Relaxed point defects in CsInS3 (P21/c)

Each is one defect in a periodic cell, named by the atoms that it adds and removes. Nearby atoms may have rearranged, and its site needn't be the most stable one. Unless it was free, the lattice is the bulk crystal's, which may come from another functional.

One interstitial H atom (Cs12HIn12S36, charge +1), loosely relaxed in r2SCAN+rVV10:
61
Lattice="9.4796 0 -6.2986 0 -12.5369 0 -3.6851 0 -13.1734" pbc="T T T"
S 5.525 -4.215 -18.253
H 4 -10.196 -17.681
S 5.27 -10.65 -17.462
In 3.81 -2.807 -17.166
S 0.419 -8.353 -15.455
S 2.29 -5.308 -15.475
In 5.884 -9.684 -15.167
S 4.536 -2.029 -14.969
Cs 2.292 -11.567 -14.869
Cs -1.23 -5.164 -14.415
S 4.048 -8.447 -14.186
Cs 6.269 -5.236 -14.093
In 2.784 -3.427 -13.928
S -1.209 -11.584 -13.781
S 6.467 -11.646 -13.805
S 0.693 -2.082 -13.737
In -2.617 -8.888 -12.278
S 7.06 -10.418 -12.202
S -0.672 -10.394 -12.137
S 1.403 -0.908 -12.143
In 4.898 -9.193 -11.989
S 3.565 -4.268 -11.762
Cs 1.453 -7.399 -11.529
Cs -2.104 -1.225 -11.212
Cs 5.359 -1.126 -11.211
S 3.288 -10.605 -10.795
In 1.871 -2.856 -10.665
S 5.407 -7.208 -10.586
S -2.361 -7.098 -10.627
S -0.22 -4.208 -10.635
S 7.298 -4.127 -10.363
S -1.555 -8.338 -9.135
S 6.183 -8.348 -9.001
S 0.33 -5.376 -8.98
In 4.115 -9.691 -8.675
S 7.931 -5.298 -8.74
Cs 8.106 -11.602 -8.47
S 2.584 -2.057 -8.474
Cs 0.545 -11.47 -8.384
Cs 4.365 -5.151 -7.974
S 2.354 -8.298 -7.654
In 0.843 -3.488 -7.453
In 8.47 -3.374 -7.254
S -1.238 -2.134 -7.315
S 4.789 -11.471 -7.085
S 6.375 -2.043 -7.124
S -0.518 -0.946 -5.739
S 7.072 -0.879 -5.519
S 5.212 -10.277 -5.417
In 3.041 -9.046 -5.441
S 1.618 -4.325 -5.297
Cs 6.97 -7.058 -5.152
Cs -0.474 -7.366 -5.025
Cs 3.427 -1.137 -4.803
S 1.374 -10.558 -4.432
In -0.04 -2.863 -4.21
S 3.433 -7.159 -3.876
S 5.367 -4.095 -3.905
In 2.053 -9.748 -2.236
S 0.753 -2.042 -2.049
S 0.215 -8.349 -1.275

One interstitial H atom (Cs12HIn12S36, charge -1), loosely relaxed in r2SCAN+rVV10:
61
Lattice="9.4796 0 -6.2986 0 -12.5369 0 -3.6851 0 -13.1734" pbc="T T T"
S 5.281 -4.332 -18.165
S 5.115 -10.494 -17.406
In 3.636 -2.822 -17.138
S 0.418 -8.438 -15.589
S 2.314 -5.367 -15.461
In 5.844 -9.675 -15.223
S 4.535 -2.052 -14.995
Cs 6.487 -5.038 -14.652
Cs 2.444 -11.396 -14.441
S 4.223 -8.146 -14.165
S -1.244 -11.625 -13.996
S 0.864 -1.992 -13.978
In 2.837 -3.504 -13.877
S 6.28 -11.576 -13.678
H -0.412 -3.384 -12.722
S -0.518 -10.479 -12.39
S 7.068 -10.322 -12.185
In -2.607 -9.139 -12.186
S 1.32 -1.197 -12.09
In 4.997 -8.959 -11.993
S 3.51 -4.401 -11.728
S -0.631 -4.222 -11.677
Cs 1.402 -7.334 -11.549
Cs -2.306 -1.083 -11.362
Cs 5.06 -1.169 -11.069
S 3.256 -10.431 -11.037
S -2.021 -7.268 -10.68
In 1.488 -3.393 -10.583
S 5.591 -7.2 -10.366
S 7.389 -4.181 -10.371
S -1.481 -8.425 -9.016
In 3.958 -9.792 -8.796
S 6.058 -8.453 -8.752
S 8.075 -5.4 -8.801
S 0.776 -5.187 -8.767
S 2.384 -1.838 -8.773
Cs 0.37 -11.492 -8.274
Cs 7.932 -11.499 -8.212
Cs 4.306 -5.137 -7.947
S 2.248 -8.38 -7.744
S 4.338 -11.732 -7.272
In 0.959 -3.234 -7.345
In 8.375 -3.517 -7.202
S 6.273 -2.188 -7.179
S -1.289 -2.127 -7.136
S 5.081 -10.522 -5.714
In 2.998 -9.18 -5.574
Cs -0.328 -7.017 -5.588
S 6.872 -0.98 -5.574
S -0.819 -0.826 -5.56
S 1.803 -3.838 -5.123
Cs 7.025 -7.364 -5.004
S 1.179 -10.431 -4.482
Cs 3.445 -0.855 -4.192
S 3.599 -7.286 -4.097
In -0.098 -2.681 -4.082
S 5.209 -4.116 -3.778
In 1.949 -9.672 -2.301
Cs 2.348 -5.246 -1.757
S 0.597 -1.987 -1.837
S 0.265 -8.302 -1.153

One interstitial H atom (Cs12HIn12S36, atomic moments summing to 0.6 μB), relaxed in r2SCAN+rVV10:
61
Lattice="9.4796 0 -6.2986 0 -12.5369 0 -3.6851 0 -13.1734" pbc="T T T"
S 5.285 -4.309 -18.161
S 5.127 -10.47 -17.395
In 3.616 -2.811 -17.154
S 0.436 -8.414 -15.657
S 2.255 -5.348 -15.437
In 5.923 -9.64 -15.237
S 4.482 -2.013 -14.998
Cs 2.469 -11.271 -14.608
Cs 6.47 -5.085 -14.625
S 4.28 -8.131 -14.182
S -1.159 -11.631 -13.997
In 2.903 -3.543 -13.865
S 0.935 -1.942 -13.938
S 6.327 -11.554 -13.698
H -0.569 -3.24 -12.6
S -0.508 -10.478 -12.37
In -2.604 -9.141 -12.222
S 7.06 -10.363 -12.13
S 1.292 -1.147 -12.133
In 4.997 -8.987 -12.004
S 3.566 -4.379 -11.709
Cs 1.397 -7.374 -11.55
S -0.607 -4.062 -11.524
Cs -2.416 -0.975 -11.292
S 3.269 -10.494 -11.057
Cs 5.184 -1.145 -11.038
S -2.047 -7.236 -10.74
In 1.596 -3.482 -10.491
S 5.492 -7.189 -10.387
S 7.342 -4.163 -10.371
S -1.42 -8.379 -9.097
In 3.962 -9.792 -8.827
S 6.061 -8.449 -8.806
S 7.969 -5.382 -8.78
S 0.794 -5.269 -8.789
S 2.33 -1.867 -8.755
Cs 7.964 -11.502 -8.252
Cs 0.381 -11.454 -8.25
S 2.232 -8.391 -7.777
Cs 4.299 -5.231 -7.753
In 0.88 -3.307 -7.352
S 4.397 -11.719 -7.302
In 8.36 -3.502 -7.198
S 6.267 -2.162 -7.179
S -1.316 -2.127 -7.138
S 5.09 -10.514 -5.725
In 3.004 -9.182 -5.613
S 6.871 -0.958 -5.57
S -0.714 -0.855 -5.582
Cs -0.396 -7.16 -5.383
S 1.726 -3.965 -5.153
Cs 7.046 -7.388 -4.964
S 1.211 -10.458 -4.5
Cs 3.38 -0.888 -4.401
S 3.563 -7.259 -4.143
In -0.104 -2.73 -4.076
S 5.183 -4.086 -3.758
In 1.997 -9.703 -2.324
S 0.623 -2.024 -1.852
Cs 2.316 -5.258 -1.7
S 0.279 -8.345 -1.209
